Relaxed crystal structures

In7B6Se6 (R-3), relaxed in r2SCAN:
{"group": "R-3", "cell": {"a": 13.043, "c": 20.651}, "sites": [["In", "6c", 0, 0, 0.243], ["In", "18f", 0.1318, 0.3657, 0.1545], ["In", "18f", 0.3953, 0.2752, 0.0727], ["B", "18f", 0.0763, 0.081, 0.0649], ["B", "18f", 0.1318, 0.0079, 0.0157], ["Se", "18f", 0.1694, 0.1718, 0.1421], ["Se", "18f", 0.2884, 0.0213, 0.0372]]}

In4B9Se9 (P-1), relaxed in r2SCAN:
{"group": "P-1", "cell": {"a": 10.981, "b": 11.003, "c": 12.464, "alpha": 71.1, "beta": 60.17, "gamma": 61.86}, "sites": [["In", "2i", 0.112, 0.2913, 0.1677], ["In", "2i", 0.569, 0.0565, 0.6864], ["In", "2i", 0.6359, 0.5487, -0.0095], ["In", "2i", 0.3227, 0.5292, 0.4358], ["B", "2i", 0.1514, 0.0049, 1.0005], ["B", "2i", 0.9892, 0.1565, -0.0006], ["B", "2i", -0.0251, 1.0342, 0.1335], ["B", "2i", 0.0885, 0.8675, 0.0827], ["B", "2i", 0.1119, 0.0682, 0.8663], ["B", "2i", 0.827, 0.1127, 0.0837], ["B", "2i", 0.3466, 0.8119, 0.1308], ["B", "2i", 0.1352, 0.3432, 0.799], ["B", "2i", 0.7122, 0.215, 0.3229], ["Se", "2i", 0.3305, 0.9866, 1.0194], ["Se", "2i", 0.9868, 0.3459, 0.9771], ["Se", "2i", 0.9245, 1.0911, 0.2928], ["Se", "2i", 0.2054, 0.7238, 0.1792], ["Se", "2i", 0.2275, 0.175, 0.7187], ["Se", "2i", 0.6356, 0.2444, 0.1993], ["Se", "2i", 0.508, 0.717, 0.1889], ["Se", "2i", 0.181, 0.5046, 0.7163], ["Se", "2i", 0.582, 0.294, 0.4789]]}

Cu6InB6Se6 (P-1), relaxed in r2SCAN:
{"group": "P-1", "cell": {"a": 9.711, "b": 9.878, "c": 9.205, "alpha": 57.17, "beta": 61.67, "gamma": 57.97}, "sites": [["In", "2i", 0.3626, 0.3553, -0.301], ["Cu", "2i", 0.3787, 0.6136, 0.3335], ["Cu", "2i", 0.0385, 0.6088, 0.8156], ["Cu", "2i", 0.7422, 0.1043, 0.6105], ["Cu", "2i", 0.5209, 0.4211, 0.1694], ["Cu", "2i", 0.1591, 0.4603, 0.4933], ["Cu", "2i", 0.4722, 0.0187, 0.2016], ["B", "2i", 0.1082, 0.0629, 1.0375], ["B", "2i", 0.8906, 0.1052, 0.1404], ["B", "2i", 0.0379, 0.8906, 0.1997], ["B", "2i", 0.1991, 0.8682, 1.0049], ["B", "2i", 0.9607, 0.216, 0.9063], ["B", "2i", 0.8484, 0.932, 0.1769], ["Se", "2i", 0.2209, 0.1461, 1.0967], ["Se", "2i", 0.7598, 0.2513, 0.2873], ["Se", "2i", 0.0875, 0.7619, 0.4349], ["Se", "2i", 0.4424, 0.7282, 0.9939], ["Se", "2i", 0.91, 0.4715, 0.7818], ["Se", "2i", 0.667, 0.8571, 0.3901]]}

Cu7B6Se6 (P-1), relaxed in r2SCAN:
{"group": "P-1", "cell": {"a": 9.186, "b": 9.631, "c": 9.13, "alpha": 57.48, "beta": 66.43, "gamma": 58.06}, "sites": [["Cu", "2i", 0.3785, 0.294, 0.768], ["Cu", "2i", 0.4113, 0.5475, 0.3931], ["Cu", "2i", 0.1026, 0.547, 0.8458], ["Cu", "2i", 0.6426, 0.2003, 0.5556], ["Cu", "2i", 0.4448, 0.4176, 0.1698], ["Cu", "2i", 0.151, 0.4803, 0.5358], ["Cu", "2i", 0.4414, 0.0408, 0.1814], ["B", "2i", 0.0895, 0.0916, 0.0348], ["B", "2i", 0.8715, 0.1188, 0.1218], ["B", "2i", 0.0399, 0.904, 0.2072], ["B", "2i", 0.2072, 0.8781, 0.0289], ["B", "2i", 0.9376, 0.2249, 0.8895], ["B", "2i", 0.8528, 0.9262, 0.1661], ["Se", "2i", 0.177, 0.2237, 0.0662], ["Se", "2i", 0.7227, 0.2806, 0.2472], ["Se", "2i", 0.0997, 0.786, 0.446], ["Se", "2i", 0.4556, 0.7195, 1.0513], ["Se", "2i", 0.8655, 0.4909, 0.7536], ["Se", "2i", 0.6664, 0.8461, 0.3591]]}

InSe (Cc), relaxed in r2SCAN:
{"group": "Cc", "cell": {"a": 11.403, "b": 11.537, "c": 15.389, "beta": 100.65}, "sites": [["In", "4a", 0.49, 0.353, 0.112], ["In", "4a", 0.7651, 0.1024, 0.0956], ["In", "4a", 0.6063, 0.7251, 0.8722], ["In", "4a", 0.3373, 0.9534, 0.8518], ["In", "4a", 0.1358, 0.1844, 0.135], ["In", "4a", 0.9404, 0.8055, 0.8312], ["In", "4a", 0.1814, 0.4403, 0.3189], ["In", "4a", 0.8883, 0.5614, 0.6192], ["Se", "4a", 0.0565, 0.0501, 0.2497], ["Se", "4a", 0.0427, 0.5769, 0.2083], ["Se", "4a", 0.2118, 0.047, 0.0224], ["Se", "4a", 0.8076, 0.911, 0.9266], ["Se", "4a", 0.302, 0.3053, 0.2329], ["Se", "4a", 0.779, 0.6838, 0.7245], ["Se", "4a", 0.0678, 0.345, 0.4322], ["Se", "4a", 0.9632, 0.7198, 0.5237]]}

In5B6Se6 (P-1), relaxed in r2SCAN:
{"group": "P-1", "cell": {"a": 11.535, "b": 11.543, "c": 10.279, "alpha": 122.31, "beta": 92.37, "gamma": 66.5}, "sites": [["In", "2i", 0.3892, -0.0159, 0.0142], ["In", "2i", 0.9757, 0.3922, 0.0005], ["In", "2i", 0.1376, 0.0456, 0.5666], ["In", "2i", 0.6481, 0.4536, 0.4591], ["In", "2i", 0.1705, 0.3951, 0.2964], ["B", "2i", 0.0615, 0.9015, 0.0844], ["B", "2i", 0.8387, 0.1211, 0.0638], ["B", "2i", 0.0955, 0.0549, 0.1285], ["B", "2i", 0.9576, 0.1897, 0.1172], ["B", "2i", 0.0958, 0.057, 0.9556], ["B", "2i", 0.9352, 0.0943, 0.1971], ["Se", "2i", 0.1264, 0.784, 0.1842], ["Se", "2i", 0.6477, 0.2607, 0.1317], ["Se", "2i", 0.2157, 0.1167, 0.2713], ["Se", "2i", 0.9064, 0.4167, 0.2588], ["Se", "2i", 0.207, 0.1317, 0.9054], ["Se", "2i", 0.8635, 0.2045, 0.4272]]}

In2B3Se3 (P-1), relaxed in r2SCAN:
{"group": "P-1", "cell": {"a": 11.546, "b": 11.585, "c": 11.286, "alpha": 110.06, "beta": 73.45, "gamma": 69.07}, "sites": [["In", "2i", 0.3707, 0.0165, 0.0167], ["In", "2i", 0.9875, 0.3863, 0.0061], ["In", "2i", 0.6167, 0.3798, 0.3768], ["In", "2i", 0.0854, 0.0613, 0.5601], ["B", "2i", 0.0455, 0.8921, 0.0695], ["B", "2i", 0.8275, 0.1098, 0.065], ["B", "2i", 0.073, 0.0404, 0.11], ["B", "2i", 0.9377, 0.1741, 0.1074], ["B", "2i", 0.1062, 0.0639, 0.9559], ["B", "2i", 0.8996, 0.0686, 0.1771], ["Se", "2i", 0.1041, 0.7545, 0.1405], ["Se", "2i", 0.6227, 0.237, 0.1336], ["Se", "2i", 0.1609, 0.085, 0.2355], ["Se", "2i", 0.8595, 0.3814, 0.2422], ["Se", "2i", 0.2308, 0.1402, 0.8985], ["Se", "2i", 0.7774, 0.1604, 0.3868]]}

In2B3Se3 (P-1), relaxed in r2SCAN:
{"group": "P-1", "cell": {"a": 11.528, "b": 11.538, "c": 9.763, "alpha": 107.23, "beta": 71.95, "gamma": 69.7}, "sites": [["In", "2i", 0.3685, 0.0143, 0.0348], ["In", "2i", 0.9913, 0.3804, -0.0148], ["In", "2i", 0.6126, 0.3705, 0.3912], ["In", "2i", 0.2626, 0.0714, 0.5412], ["B", "2i", 0.0278, 0.901, 0.0986], ["B", "2i", 0.8325, 0.1062, 0.054], ["B", "2i", 0.062, 0.0441, 0.1347], ["B", "2i", 0.9394, 0.1702, 0.1094], ["B", "2i", 0.1124, 0.0603, 0.9504], ["B", "2i", 0.8872, 0.073, 0.1998], ["Se", "2i", 0.0483, 0.7856, 0.2184], ["Se", "2i", 0.635, 0.2293, 0.1085], ["Se", "2i", 0.1431, 0.0958, 0.2835], ["Se", "2i", 0.8608, 0.3726, 0.2536], ["Se", "2i", 0.2387, 0.1409, 0.891], ["Se", "2i", 0.7578, 0.1691, 0.4381]]}

Cu4InB6Se6 (R-3), relaxed in r2SCANh:
{"group": "R-3", "cell": {"a": 9.728, "c": 23.488}, "sites": [["Cu", "6c", 0, 0, 0.1879], ["Cu", "18f", 0.0363, 0.2865, 0.2962], ["In", "6c", 0, 0, 0.3029], ["B", "18f", 0.0399, 0.92, 0.5568], ["B", "18f", 0.0653, 0.8699, 0.4863], ["Se", "18f", 0.0254, 0.2513, 0.1984], ["Se", "18f", 0.0628, 0.5541, 0.2896]]}

Cu4B9Se9 (P-1), relaxed in r2SCANh:
{"group": "P-1", "cell": {"a": 11.79, "b": 11.451, "c": 11.225, "alpha": 53.21, "beta": 54.48, "gamma": 52.82}, "sites": [["Cu", "2i", 0.603, 0.3779, 0.3398], ["Cu", "2i", 0.4225, 0.4086, 0.6095], ["Cu", "2i", 0.9348, 0.2759, 0.2259], ["Cu", "2i", 0.3401, 0.6365, 0.3669], ["B", "2i", 0.152, 1.0012, 0.9821], ["B", "2i", 0.9733, 0.165, 0.9908], ["B", "2i", 0.9942, 0.9872, 0.1604], ["B", "2i", 0.117, 0.8275, 0.0964], ["B", "2i", 0.0821, 0.1194, 0.8218], ["B", "2i", 0.8296, 0.0905, 0.114], ["B", "2i", 0.3982, 0.749, 0.1032], ["B", "2i", 0.1053, 0.3989, 0.7397], ["B", "2i", 0.7386, 0.1187, 0.4042], ["Se", "2i", 0.3372, 0.9754, 0.9785], ["Se", "2i", 0.9573, 0.3655, 0.9569], ["Se", "2i", 0.9631, 1.0052, 0.3453], ["Se", "2i", 0.2784, 0.6333, 0.1864], ["Se", "2i", 0.175, 0.2747, 0.6303], ["Se", "2i", 0.6372, 0.175, 0.2762], ["Se", "2i", 0.5921, 0.6297, 0.138], ["Se", "2i", 0.1571, 0.5806, 0.6308], ["Se", "2i", 0.6282, 0.1612, 0.5956]]}

Cu4B9Se9 (P-1), relaxed in r2SCAN:
{"group": "P-1", "cell": {"a": 10.805, "b": 11.372, "c": 10.876, "alpha": 55.11, "beta": 58.78, "gamma": 55}, "sites": [["Cu", "2i", 0.6588, 0.3918, 0.3492], ["Cu", "2i", 0.3401, 0.2824, 0.7047], ["Cu", "2i", 0.9704, 0.2826, 0.2039], ["Cu", "2i", 0.26, 0.7097, 0.3986], ["B", "2i", 0.1576, 0.005, 0.9919], ["B", "2i", 0.9707, 0.1655, 0.9899], ["B", "2i", 0.9935, 0.9935, 0.1608], ["B", "2i", 0.1225, 0.8333, 0.1037], ["B", "2i", 0.0851, 0.1161, 0.8263], ["B", "2i", 0.8209, 0.0907, 0.106], ["B", "2i", 0.4121, 0.7592, 0.1437], ["B", "2i", 0.0914, 0.4135, 0.7454], ["B", "2i", 0.7331, 0.145, 0.3792], ["Se", "2i", 0.3475, 0.9835, 0.005], ["Se", "2i", 0.941, 0.3686, 0.9601], ["Se", "2i", 0.9661, 0.0232, 0.3391], ["Se", "2i", 0.2894, 0.6436, 0.2095], ["Se", "2i", 0.168, 0.2794, 0.6346], ["Se", "2i", 0.6247, 0.1904, 0.2501], ["Se", "2i", 0.6334, 0.6377, 0.1545], ["Se", "2i", 0.0529, 0.637, 0.63], ["Se", "2i", 0.623, 0.1776, 0.5782]]}
